Relaxed structures: In0.875Ga0.125As0.875Sb0.125/GaSb on GaSb(001)

Each layer is strained to the substrate's lattice, and an alloy is one quasirandom cell.

A superlattice of the two layers (As20Ga27In21Sb28), relaxed in r2SCAN:
96
Lattice="8.6394 0 0 0 8.6394 0 0 0 36.5261" pbc="T T T"
In 0.096 0.038 0.631
Ga 4.214 0.007 0.669
In 8.631 4.275 0.721
In 4.324 4.31 0.773
As 2.234 0.033 2.16
Sb 6.403 0.041 2.154
As 2.135 4.289 2.244
As 6.503 4.265 2.27
In 6.583 6.415 3.748
In 2.096 6.497 3.67
In 2.173 2.148 3.789
In 6.471 2.209 3.918
As 0.038 6.48 5.312
Sb 4.317 6.47 5.314
As 0.044 2.164 5.37
As 4.278 2.176 5.391
In 4.295 0.06 6.944
In 0.04 4.345 6.888
In 0.028 8.62 6.863
In 4.286 4.268 6.968
As 6.499 0.015 8.368
As 6.489 4.31 8.4
As 2.156 4.418 8.488
As 2.143 8.554 8.461
In 6.467 2.144 9.905
In 2.163 2.163 9.878
Ga 2.174 6.491 9.868
In 6.46 6.501 9.881
As 0.01 2.183 11.342
As 0.111 6.468 11.253
As 4.202 6.564 11.333
As 4.296 2.086 11.425
In 0.028 4.337 12.826
In 4.292 4.349 12.849
In 0.106 8.632 12.754
Ga 4.203 8.624 12.758
Sb 6.39 8.624 14.24
As 2.247 0.019 14.276
As 6.494 4.319 14.321
As 2.147 4.31 14.374
In 2.11 6.507 15.809
In 2.179 2.143 15.877
In 6.471 2.218 15.91
In 6.561 6.405 15.889
As 0.013 2.154 17.415
As 0.034 6.484 17.44
As 4.316 2.175 17.454
Sb 4.312 6.466 17.495
Ga 0.025 4.309 18.749
Ga 0 0.009 18.754
Ga 4.326 0.114 18.844
Ga 4.3 4.207 18.874
Sb 2.141 0.023 20.317
Sb 6.503 0.024 20.323
Sb 6.51 4.295 20.309
Sb 2.132 4.289 20.35
Ga 2.157 6.485 21.823
Ga 6.484 6.475 21.812
Ga 2.126 2.146 21.877
Ga 6.516 2.163 21.863
Sb 4.322 6.48 23.345
Sb 4.323 2.157 23.353
Sb 8.637 2.154 23.416
Sb 8.638 6.481 23.352
Ga -0.001 4.332 24.894
Ga 4.319 4.32 24.875
Ga 4.32 8.637 24.881
Ga 8.637 8.622 24.902
Sb 2.161 4.322 26.408
Sb 6.476 4.322 26.406
Sb 2.16 8.632 26.416
Sb 6.476 8.632 26.413
Ga 2.153 2.162 27.934
Ga 6.481 2.159 27.928
Ga 2.155 6.472 27.94
Ga 6.479 6.475 27.933
Sb 4.32 2.157 29.445
Sb 4.321 6.479 29.444
Sb 8.633 2.168 29.467
Sb 8.632 6.468 29.466
Ga 4.33 4.322 30.955
Ga 8.624 4.32 31.018
Ga -0.001 8.636 30.976
Ga 4.316 8.634 30.964
Sb 2.19 4.327 32.481
Sb 6.442 4.324 32.536
Sb 2.166 8.627 32.492
Sb 6.468 8.632 32.489
Ga 6.436 2.134 34.03
Ga 2.197 2.167 33.985
Ga 2.179 6.466 34.027
Ga 6.45 6.502 34.057
Sb 0.015 2.181 35.433
Sb 0.008 6.455 35.512
Sb 4.293 2.096 35.589
Sb 4.297 6.539 35.611
